Relaxed structures: I41/amd Sn(100) on P63/mmc Ti2GaN(0001)

5 cells of Sn(100) on 12 of Ti2GaN(0001), with [010] along [11-20]; the film is strained by +2.6% and −2.4% in the plane and −0.1% along its normal. The learned potential PET-MAD placed the film on the substrate, for up to three pairs of terminations. DFT then relaxed up to 6 Å on each side of the interface, with the rest of the substrate held and the rest of the film rigid, and the same atoms of each slab alone.

The interface (Ga24N24Sn40Ti48), relaxed in r2SCAN+rVV10:
136
Lattice="-5.9861 0 0 0 -15.5523 0 0 0 35.84" pbc="T T F"
Ga -2.996 -13.825 6.89
Ga -0.003 -13.825 6.89
Ga -4.492 -11.233 6.89
Ga -1.499 -11.233 6.89
Ga -2.996 -8.641 6.89
Ga -0.003 -8.641 6.89
Ga -4.492 -6.049 6.89
Ga -1.499 -6.049 6.89
Ga -2.996 -3.457 6.89
Ga -0.003 -3.457 6.89
Ga -4.492 -0.865 6.89
Ga -1.499 -0.865 6.89
Ti -4.493 -14.688 9.047
Ti -1.5 -14.688 9.047
Ti -2.997 -12.096 9.047
Ti -0.004 -12.096 9.047
Ti -4.493 -9.504 9.047
Ti -1.5 -9.504 9.047
Ti -2.997 -6.912 9.047
Ti -0.004 -6.912 9.047
Ti -4.493 -4.32 9.047
Ti -1.5 -4.32 9.047
Ti -2.997 -1.728 9.047
Ti -0.004 -1.728 9.047
N -4.494 -12.959 10.2
N -1.501 -12.959 10.2
N -2.998 -10.367 10.2
N -0.005 -10.367 10.2
N -4.494 -7.775 10.2
N -1.501 -7.775 10.2
N -2.998 -5.183 10.2
N -0.005 -5.183 10.2
N -4.494 -2.591 10.2
N -1.501 -2.591 10.2
N -2.998 0.001 10.2
N -0.005 0.001 10.2
Ti -2.998 -13.823 11.356
Ti -0.005 -13.823 11.356
Ti -4.495 -11.231 11.356
Ti -1.502 -11.231 11.356
Ti -2.998 -8.639 11.356
Ti -0.005 -8.639 11.356
Ti -4.495 -6.047 11.356
Ti -1.502 -6.047 11.356
Ti -2.998 -3.455 11.356
Ti -0.005 -3.455 11.356
Ti -4.495 -0.863 11.356
Ti -1.502 -0.863 11.356
Ga -4.489 -14.688 13.491
Ga -1.496 -14.688 13.491
Ga -2.993 -12.096 13.491
Ga 0 -12.096 13.491
Ga -4.489 -9.504 13.491
Ga -1.496 -9.504 13.491
Ga -2.993 -6.912 13.491
Ga 0 -6.912 13.491
Ga -4.489 -4.32 13.491
Ga -1.496 -4.32 13.491
Ga -2.993 -1.728 13.491
Ga 0 -1.728 13.491
Ti -2.995 -13.836 15.642
Ti 0 -13.837 15.642
Ti -4.487 -11.248 15.642
Ti -1.499 -11.248 15.639
Ti -5.981 -8.651 15.621
Ti -2.991 -8.652 15.626
Ti -4.483 -6.051 15.641
Ti -1.496 -6.052 15.644
Ti -5.984 -3.46 15.672
Ti -2.993 -3.461 15.672
Ti -4.493 -0.887 15.67
Ti -1.496 -0.883 15.669
N -4.494 -12.958 16.778
N -1.508 -12.949 16.775
N -5.978 -10.382 16.755
N -2.989 -10.371 16.774
N -4.488 -7.788 16.759
N -1.494 -7.793 16.768
N -5.979 -5.197 16.802
N -2.981 -5.207 16.807
N -4.496 -2.606 16.848
N -1.503 -2.606 16.839
N -5.984 -0.006 16.821
N -2.988 -0.002 16.812
Ti -4.478 -14.679 17.944
Ti -1.484 -14.658 17.944
Ti -4.488 -9.498 17.933
Ti -1.47 -9.519 17.918
Ti -2.989 -6.96 17.941
Ti -0.003 -6.928 17.912
Ti -3.019 -12.083 17.983
Ti -0.017 -12.095 17.974
Ti -4.466 -4.347 17.976
Ti -1.486 -4.348 17.983
Ti -3.007 -1.718 18.01
Ti -0.025 -1.729 18.022
Sn -4.68 -13.126 20.309
Sn -1.699 -13 20.311
Sn -5.898 -10.16 20.284
Sn -2.897 -9.665 20.286
Sn -4.551 -6.935 20.285
Sn -1.53 -6.441 20.278
Sn -5.876 -3.685 20.326
Sn -2.903 -3.551 20.327
Sn -4.666 -0.686 20.323
Sn -1.676 -0.57 20.32
Sn -1.971 -12.927 23.247
Sn -5.438 -10.012 23.207
Sn -2.437 -9.789 23.228
Sn -4.917 -6.91 23.21
Sn -1.924 -6.679 23.211
Sn -4.963 -13.117 23.251
Sn -5.447 -3.805 23.268
Sn -2.459 -3.602 23.264
Sn -4.932 -0.694 23.266
Sn -1.938 -0.534 23.263
Sn -2.117 -14.737 26.133
Sn -5.115 -14.444 26.129
Sn -2.117 -11.626 26.133
Sn -5.115 -11.334 26.129
Sn -2.117 -8.516 26.133
Sn -5.115 -8.223 26.129
Sn -2.117 -5.405 26.133
Sn -5.115 -5.113 26.129
Sn -2.117 -2.295 26.133
Sn -5.115 -2.002 26.129
Sn -5.12 -13.082 28.886
Sn -2.131 -12.99 28.89
Sn -5.12 -9.971 28.886
Sn -2.131 -9.88 28.89
Sn -5.12 -6.861 28.886
Sn -2.131 -6.769 28.89
Sn -5.12 -3.751 28.886
Sn -2.131 -3.659 28.89
Sn -5.12 -0.64 28.886
Sn -2.131 -0.548 28.89

The strained slab of I41/amd Sn(100) alone (Sn40), relaxed in r2SCAN+rVV10:
40
Lattice="-5.9861 0 0 0 -15.5523 0 0 0 21.6" pbc="T T F"
Sn -5.035 -14.511 6.64
Sn -2.042 -14.483 6.641
Sn -5.035 -11.402 6.64
Sn -2.042 -11.371 6.64
Sn -5.035 -8.29 6.64
Sn -2.042 -8.262 6.64
Sn -5.035 -5.18 6.639
Sn -2.042 -5.151 6.641
Sn -5.035 -2.07 6.641
Sn -2.042 -2.041 6.64
Sn -5.034 -12.983 9.32
Sn -2.041 -12.902 9.32
Sn -5.034 -9.873 9.319
Sn -2.041 -9.791 9.32
Sn -5.033 -6.762 9.32
Sn -2.04 -6.681 9.32
Sn -5.034 -3.653 9.32
Sn -2.041 -3.57 9.32
Sn -5.033 -0.541 9.32
Sn -2.041 -0.46 9.32
Sn -2.039 -14.65 12.279
Sn -5.036 -14.357 12.275
Sn -2.039 -11.539 12.279
Sn -5.036 -11.247 12.275
Sn -2.039 -8.429 12.279
Sn -5.036 -8.136 12.275
Sn -2.039 -5.319 12.279
Sn -5.036 -5.026 12.275
Sn -2.039 -2.208 12.279
Sn -5.036 -1.915 12.275
Sn -5.042 -12.995 15.032
Sn -2.052 -12.903 15.036
Sn -5.042 -9.884 15.032
Sn -2.052 -9.793 15.036
Sn -5.042 -6.774 15.032
Sn -2.052 -6.682 15.036
Sn -5.042 -3.664 15.032
Sn -2.052 -3.572 15.036
Sn -5.042 -0.553 15.032
Sn -2.052 -0.462 15.036
